Relaxed structures from a DFT study of these cases:
- Ti (P63/mmc)
- pseudomorphic Ti on Rh(110)

They can include metastable forms and reference structures, such as a clean host or a free molecule. Learned potentials proposed many of the starting structures, and made any amorphous part.

Whole layers (Rh11Ti, net moment 1.1 μB), relaxed in r2SCAN+rVV10 with the first 3 atoms held:
12
Lattice="2.6787 0 0 0 3.7882 0 0 0 35.4" pbc="T T F"
Rh 0 0 2
Rh 1.339 1.894 3.339
Rh 0 0 4.679
Rh 1.339 1.894 6.032
Rh 0 0 7.334
Rh 1.339 1.894 8.68
Rh 0 0 10.021
Rh 1.339 1.894 11.344
Rh 0 0 12.706
Rh 1.339 1.894 14.09
Rh 0 0 15.554
Ti 1.339 1.894 16.546

Whole layers (Rh11Ti), relaxed in PBEsol with the first 3 atoms held:
12
Lattice="2.673 0 0 0 3.7802 0 0 0 35.3253" pbc="T T F"
Rh 0 0 1.996
Rh 1.337 1.89 3.332
Rh 0 0 4.669
Rh 1.337 1.89 6.015
Rh 0 0 7.316
Rh 1.337 1.89 8.658
Rh 0 0 9.995
Rh 1.337 1.89 11.318
Rh 0 0 12.675
Rh 1.337 1.89 14.053
Rh 0 0 15.495
Ti 1.337 1.89 16.518

Whole layers (Rh11Ti), relaxed in rev-vdW-DF2 with the first 3 atoms held:
12
Lattice="2.6953 0 0 0 3.8117 0 0 0 35.6195" pbc="T T F"
Rh 0 0 2.012
Rh 1.348 1.906 3.36
Rh 0 0 4.708
Rh 1.348 1.906 6.067
Rh 0 0 7.38
Rh 1.348 1.906 8.733
Rh 0 0 10.082
Rh 1.348 1.906 11.416
Rh 0 0 12.784
Rh 1.348 1.906 14.178
Rh 0 0 15.643
Ti 1.348 1.906 16.648

Whole layers (Rh11Ti), relaxed in RPBE with the first 3 atoms held:
12
Lattice="2.725 0 0 0 3.8538 0 0 0 36.0131" pbc="T T F"
Rh 0 0 2.035
Rh 1.363 1.927 3.397
Rh 0 0 4.76
Rh 1.363 1.927 6.136
Rh 0 0 7.459
Rh 1.363 1.927 8.826
Rh 0 0 10.192
Rh 1.363 1.927 11.538
Rh 0 0 12.922
Rh 1.363 1.927 14.336
Rh 0 0 15.829
Ti 1.363 1.927 16.821

Whole layers (Rh11Ti2), relaxed in PBEsol with the first 3 atoms held:
13
Lattice="2.673 0 0 0 3.7802 0 0 0 35.3253" pbc="T T F"
Rh 0 0 1.996
Rh 1.337 1.89 3.332
Rh 0 0 4.669
Rh 1.337 1.89 6.015
Rh 0 0 7.316
Rh 1.337 1.89 8.667
Rh 0 0 9.995
Rh 1.337 1.89 11.316
Rh 0 0 12.691
Rh 1.337 1.89 14.023
Rh 0 0 15.436
Ti 1.338 1.89 16.671
Ti 0.002 0 18.212

Whole layers (Rh11Ti2), relaxed in rev-vdW-DF2 with the first 3 atoms held:
13
Lattice="2.6953 0 0 0 3.8117 0 0 0 35.6195" pbc="T T F"
Rh 0 0 2.012
Rh 1.348 1.906 3.36
Rh 0 0 4.708
Rh 1.348 1.906 6.067
Rh 0 0 7.377
Rh 1.348 1.906 8.739
Rh 0 0 10.078
Rh 1.348 1.906 11.409
Rh 0 0 12.797
Rh 1.348 1.906 14.14
Rh 0 0 15.578
Ti 1.347 1.906 16.802
Ti 2.695 0 18.349

Whole layers (Rh11Ti2, net moment 0.2 μB), relaxed in RPBE with the first 3 atoms held:
13
Lattice="2.725 0 0 0 3.8538 0 0 0 36.0131" pbc="T T F"
Rh 0 0 2.035
Rh 1.363 1.927 3.397
Rh 0 0 4.76
Rh 1.363 1.927 6.136
Rh 0 0 7.458
Rh 1.363 1.927 8.835
Rh 0 0 10.189
Rh 1.363 1.927 11.533
Rh 0 0 12.939
Rh 1.363 1.927 14.296
Rh 0 0 15.758
Ti 1.363 1.927 16.985
Ti 0.001 0 18.572

Whole layers (Rh11Ti2, net moment 2.8 μB), relaxed in r2SCAN+rVV10 with the first 3 atoms held:
13
Lattice="2.6787 0 0 0 3.7882 0 0 0 35.4" pbc="T T F"
Rh 0 0 2
Rh 1.339 1.894 3.339
Rh 0 0 4.679
Rh 1.339 1.894 6.032
Rh 2.677 0 7.333
Rh 1.338 1.894 8.689
Rh 2.678 0 10.019
Rh 1.34 1.894 11.34
Rh 0.002 0 12.722
Rh 1.342 1.894 14.057
Rh 0.005 0 15.488
Ti 1.345 1.894 16.68
Ti 0.002 0 18.373

Whole layers (Rh11Ti2, net moment 3.7 μB), relaxed in r2SCAN+rVV10 with the first 3 atoms held:
13
Lattice="2.6787 0 0 0 3.7882 0 0 0 35.4" pbc="T T F"
Rh 0 0 2
Rh 1.339 1.894 3.339
Rh 0 0 4.679
Rh 1.339 1.894 6.034
Rh 0 0 7.334
Rh 1.339 1.894 8.688
Rh 0 0 10.025
Rh 1.339 1.894 11.337
Rh 0 0 12.719
Rh 1.339 1.894 14.047
Rh 0 0 15.552
Ti 1.339 1.894 16.579
Ti 1.339 0 18.43

Whole layers (Rh11Ti2, net moment 2.4 μB), relaxed in r2SCAN+rVV10 with the first 3 atoms held:
13
Lattice="2.6787 0 0 0 3.7882 0 0 0 35.4" pbc="T T F"
Rh 0 0 2
Rh 1.339 1.894 3.339
Rh 0 0 4.679
Rh 1.339 1.894 6.03
Rh 0 0 7.338
Rh 1.339 1.894 8.694
Rh 0 0 10.018
Rh 1.339 1.894 11.355
Rh 0 0 12.719
Rh 1.339 1.894 14.051
Rh 0 0 15.422
Ti 0 1.894 16.768
Ti 1.339 0 18.258

Whole layers (Rh11Ti2, net moment 1.3 μB), relaxed in r2SCAN+rVV10 with the first 3 atoms held:
13
Lattice="2.6787 0 0 0 3.7882 0 0 0 35.4" pbc="T T F"
Rh 0 0 2
Rh 1.339 1.894 3.339
Rh 0 0 4.679
Rh 1.339 1.894 6.028
Rh 0 0 7.338
Rh 1.339 1.894 8.692
Rh 0 0 10.014
Rh 1.339 1.894 11.357
Rh 0 0 12.712
Rh 1.339 1.894 14.056
Rh 0 0 15.424
Ti 0 1.894 16.759
Ti 0 0 18.642

Whole layers (Rh11Ti3), relaxed in PBEsol with the first 3 atoms held:
14
Lattice="2.673 0 0 0 3.7802 0 0 0 35.3253" pbc="T T F"
Rh 0 0 1.996
Rh 1.337 1.89 3.332
Rh 0 0 4.669
Rh 1.336 1.89 6.015
Rh 0.001 0 7.317
Rh 1.337 1.89 8.666
Rh 0 0 9.995
Rh 1.338 1.89 11.318
Rh 0.004 0 12.687
Rh 1.336 1.89 14.025
Rh 0.014 0 15.444
Ti 1.22 1.89 16.649
Ti 2.499 0 18.313
Ti 1.148 1.89 19.653

Whole layers (Rh11Ti3), relaxed in rev-vdW-DF2 with the first 3 atoms held:
14
Lattice="2.6953 0 0 0 3.8117 0 0 0 35.6195" pbc="T T F"
Rh 0 0 2.012
Rh 1.348 1.906 3.36
Rh 0 0 4.708
Rh 1.348 1.906 6.067
Rh 2.695 0 7.378
Rh 1.348 1.906 8.738
Rh 0.001 0 10.078
Rh 1.347 1.906 11.411
Rh 2.694 0 12.792
Rh 1.349 1.906 14.142
Rh 2.684 0 15.591
Ti 1.458 1.906 16.779
Ti 0.165 0 18.449
Ti 1.528 1.906 19.782

Whole layers (Rh11Ti3), relaxed in RPBE with the first 3 atoms held:
14
Lattice="2.725 0 0 0 3.8538 0 0 0 36.0131" pbc="T T F"
Rh 0 0 2.035
Rh 1.363 1.927 3.397
Rh 0 0 4.76
Rh 1.363 1.927 6.136
Rh 2.724 0 7.459
Rh 1.363 1.927 8.834
Rh 0.001 0 10.189
Rh 1.362 1.927 11.535
Rh 2.723 0 12.935
Rh 1.364 1.927 14.298
Rh 2.71 0 15.769
Ti 1.494 1.927 16.965
Ti 0.188 0 18.666
Ti 1.564 1.927 20.039

Whole layers (Rh11Ti3, net moment 5.1 μB), relaxed in r2SCAN+rVV10 with the first 3 atoms held:
14
Lattice="2.6787 0 0 0 3.7882 0 0 0 35.4" pbc="T T F"
Rh 0 0 2
Rh 1.339 1.894 3.339
Rh 0 0 4.679
Rh 1.339 1.894 6.035
Rh 0 0 7.335
Rh 1.339 1.894 8.685
Rh 0 0 10.024
Rh 1.339 1.894 11.338
Rh 0 0 12.716
Rh 1.339 1.894 14.055
Rh 0 0 15.568
Ti 1.339 1.894 16.554
Ti 1.339 0 18.417
Ti 1.339 1.894 20.26

Whole layers (Rh11Ti3, net moment 1.6 μB), relaxed in r2SCAN+rVV10 with the first 3 atoms held:
14
Lattice="2.6787 0 0 0 3.7882 0 0 0 35.4" pbc="T T F"
Rh 0 0 2
Rh 1.339 1.894 3.339
Rh 0 0 4.679
Rh 1.339 1.894 6.032
Rh 0 0 7.334
Rh 1.339 1.894 8.688
Rh 0 0 10.017
Rh 1.339 1.894 11.341
Rh 2.678 0 12.717
Rh 1.339 1.894 14.057
Rh 2.678 0 15.497
Ti 1.34 1.894 16.686
Ti 0.003 0 18.367
Ti 1.343 1.894 19.807

Whole layers (Rh11Ti3, net moment 3.6 μB), relaxed in r2SCAN+rVV10 with the first 3 atoms held:
14
Lattice="2.6787 0 0 0 3.7882 0 0 0 35.4" pbc="T T F"
Rh 0 0 2
Rh 1.339 1.894 3.339
Rh 0 0 4.679
Rh 1.339 1.894 6.029
Rh 0 0 7.337
Rh 1.339 1.894 8.694
Rh 0 0 10.015
Rh 1.339 1.894 11.356
Rh 0 0 12.721
Rh 1.339 1.894 14.057
Rh 0 0 15.425
Ti 0 1.894 16.796
Ti 1.339 0 18.117
Ti 1.339 1.894 19.86

Whole layers (Rh11Ti3, net moment 1.5 μB), relaxed in r2SCAN+rVV10 with the first 3 atoms held:
14
Lattice="2.6787 0 0 0 3.7882 0 0 0 35.4" pbc="T T F"
Rh 0 0 2
Rh 1.339 1.894 3.339
Rh 0 0 4.679
Rh 1.339 1.894 6.028
Rh 0 0 7.341
Rh 1.339 1.894 8.691
Rh 0 0 10.012
Rh 1.339 1.894 11.36
Rh 0 0 12.704
Rh 1.339 1.894 14.053
Rh 0 0 15.439
Ti 0 1.894 16.783
Ti 0 0 18.468
Ti 1.339 1.894 19.788

Whole layers (Rh11Ti3, net moment 2.7 μB), relaxed in r2SCAN+rVV10 with the first 3 atoms held:
14
Lattice="2.6787 0 0 0 3.7882 0 0 0 35.4" pbc="T T F"
Rh 0 0 2
Rh 1.339 1.894 3.339
Rh 0 0 4.679
Rh 1.339 1.894 6.028
Rh 0 0 7.339
Rh 1.339 1.894 8.691
Rh 0 0 10.015
Rh 1.339 1.894 11.357
Rh 0 0 12.71
Rh 1.339 1.894 14.056
Rh 0 0 15.423
Ti 0 1.894 16.761
Ti 0 0 18.6
Ti 0 1.894 20.445

Whole layers (Rh11Ti, net moment 1.1 μB), relaxed in r2SCAN+rVV10 with the first 3 atoms held:
12
Lattice="2.6787 0 0 0 3.7882 0 0 0 35.4" pbc="T T F"
Rh 0 0 2
Rh 1.339 1.894 3.339
Rh 0 0 4.679
Rh 1.339 1.894 6.023
Rh 0 0 7.346
Rh 1.339 1.894 8.681
Rh 0 0 10.015
Rh 1.339 1.894 11.391
Rh 0 0 12.726
Rh 1.339 1.894 14.069
Ti 0 0 15.443
Rh 1.339 1.894 16.722

Whole layers (Rh11Ti), relaxed in PBEsol with the first 3 atoms held:
12
Lattice="2.673 0 0 0 3.7802 0 0 0 35.3253" pbc="T T F"
Rh 0 0 1.996
Rh 1.337 1.89 3.332
Rh 0 0 4.669
Rh 1.337 1.89 6.007
Rh 0 0 7.326
Rh 1.337 1.89 8.658
Rh 0 0 9.99
Rh 1.337 1.89 11.36
Rh 0 0 12.694
Rh 1.337 1.89 14.029
Ti 0 0 15.407
Rh 1.337 1.89 16.668

Whole layers (Rh11Ti), relaxed in rev-vdW-DF2 with the first 3 atoms held:
12
Lattice="2.6953 0 0 0 3.8117 0 0 0 35.6195" pbc="T T F"
Rh 0 0 2.012
Rh 1.348 1.906 3.36
Rh 0 0 4.708
Rh 1.348 1.906 6.058
Rh 0 0 7.388
Rh 1.348 1.906 8.732
Rh 0 0 10.075
Rh 1.348 1.906 11.457
Rh 0 0 12.804
Rh 1.348 1.906 14.151
Ti 0 0 15.531
Rh 1.348 1.906 16.808

Whole layers (Rh11Ti), relaxed in RPBE with the first 3 atoms held:
12
Lattice="2.725 0 0 0 3.8538 0 0 0 36.0131" pbc="T T F"
Rh 0 0 2.035
Rh 1.363 1.927 3.397
Rh 0 0 4.76
Rh 1.363 1.927 6.126
Rh 0 0 7.469
Rh 1.363 1.927 8.828
Rh 0 0 10.185
Rh 1.363 1.927 11.585
Rh 0 0 12.944
Rh 1.363 1.927 14.311
Ti 0 0 15.697
Rh 1.363 1.927 16.999
